Relaxed crystal structures

ScPtSb (F-43m), relaxed in HSE06:
{"group": "F-43m", "cell": {"a": 6.337}, "sites": [["Sc", "4a", 0, 0, 0], ["Sb", "4b", 0.5, 0.5, 0.5], ["Pt", "4c", 0.25, 0.25, 0.25]]}

ScIrTe (F-43m), relaxed in HSE06:
{"group": "F-43m", "cell": {"a": 6.278}, "sites": [["Sc", "4a", 0, 0, 0], ["Te", "4b", 0.5, 0.5, 0.5], ["Ir", "4c", 0.25, 0.25, 0.25]]}

Sc2Pt2BiSb (P-4m2), relaxed in HSE06:
{"group": "P-4m2", "cell": {"a": 4.526, "c": 6.403}, "sites": [["Sb", "1a", 0, 0, 0], ["Bi", "1c", 0.5, 0.5, 0.5], ["Sc", "1b", 0.5, 0.5, 0], ["Sc", "1d", 0, 0, 0.5], ["Pt", "2g", 0, 0.5, 0.2405]]}

LiScSn (F-43m), relaxed in HSE06:
{"group": "F-43m", "cell": {"a": 6.703}, "sites": [["Sc", "4a", 0, 0, 0], ["Li", "4b", 0.5, 0.5, 0.5], ["Sn", "4c", 0.25, 0.25, 0.25]]}

LiScPb (F-43m), relaxed in HSE06:
{"group": "F-43m", "cell": {"a": 6.748}, "sites": [["Sc", "4a", 0, 0, 0], ["Li", "4b", 0.5, 0.5, 0.5], ["Pb", "4c", 0.25, 0.25, 0.25]]}

LiScPt (F-43m), relaxed in r2SCAN:
{"group": "F-43m", "cell": {"a": 6.178}, "sites": [["Sc", "4a", 0, 0, 0], ["Li", "4b", 0.5, 0.5, 0.5], ["Pt", "4c", 0.25, 0.25, 0.25]]}

Sc2PdPtBiSb (I212121), relaxed in HSE06:
{"group": "I2_12_12_1", "cell": {"a": 6.397, "b": 6.398, "c": 12.797}, "sites": [["Sb", "4c", 0, 0.25, 0.124], ["Bi", "4c", 0, 0.25, 0.6232], ["Sc", "4c", 0, 0.25, 0.373], ["Sc", "4c", 0, 0.25, 0.8736], ["Pt", "4a", 0.7604, 0, 0.25], ["Pd", "4b", 0.25, 0.0109, 0]]}

Sc2Pt2BiSb (F-43m), relaxed in HSE06:
{"group": "F-43m", "cell": {"a": 12.801}, "sites": [["Pt", "4a", 0, 0, 0], ["Pt", "4b", 0.5, 0.5, 0.5], ["Pt", "24g", 0.005, 0.25, 0.25], ["Sb", "16e", 0.1248, 0.1248, 0.1248], ["Bi", "16e", 0.6255, 0.6255, 0.6255], ["Sc", "16e", 0.876, 0.876, 0.876], ["Sc", "16e", 0.3742, 0.3742, 0.3742]]}

Li2ScMgSnSb (R3m), relaxed in HSE06:
{"group": "R3m", "cell": {"a": 4.723, "c": 23.122}, "sites": [["Sc", "3a", 0, 0, 0], ["Mg", "3a", 0, 0, 0.5027], ["Sb", "3a", 0, 0, 0.1244], ["Sn", "3a", 0, 0, 0.6265], ["Li", "3a", 0, 0, 0.25], ["Li", "3a", 0, 0, 0.7525]]}

Li2ScMgPbBi (R3m), relaxed in HSE06:
{"group": "R3m", "cell": {"a": 4.79, "c": 23.402}, "sites": [["Sc", "3a", 0, 0, 0], ["Mg", "3a", 0, 0, 0.505], ["Bi", "3a", 0, 0, 0.1251], ["Pb", "3a", 0, 0, 0.6283], ["Li", "3a", 0, 0, 0.2519], ["Li", "3a", 0, 0, 0.7532]]}

Li2ScMgSnSb (P3m1), relaxed in HSE06:
{"group": "P3m1", "cell": {"a": 4.578, "c": 6.895}, "sites": [["Sc", "1a", 0, 0, 0], ["Li", "1a", 0, 0, 0.4821], ["Sb", "1b", "1/3", "2/3", 0.2381], ["Mg", "1b", "1/3", "2/3", 0.6631], ["Sn", "1c", "2/3", "1/3", 0.7837], ["Li", "1c", "2/3", "1/3", 0.3363]]}

Li2ScMgSnSb (P3m1), relaxed in HSE06:
{"group": "P3m1", "cell": {"a": 4.537, "c": 6.736}, "sites": [["Sc", "1a", 0, 0, 0], ["Mg", "1a", 0, 0, 0.4763], ["Sn", "1b", "1/3", "2/3", 0.2293], ["Li", "1b", "1/3", "2/3", 0.6762], ["Sb", "1c", "2/3", "1/3", 0.7568], ["Li", "1c", "2/3", "1/3", 0.3104]]}

Li2ScMgSnSb (R3m), relaxed in HSE06:
{"group": "R3m", "cell": {"a": 4.52, "c": 22.885}, "sites": [["Sc", "3a", 0, 0, 0], ["Mg", "3a", 0, 0, 0.1406], ["Sb", "3a", 0, 0, 0.267], ["Li", "3a", 0, 0, 0.4015], ["Sn", "3a", 0, 0, 0.7475], ["Li", "3a", 0, 0, 0.8755]]}
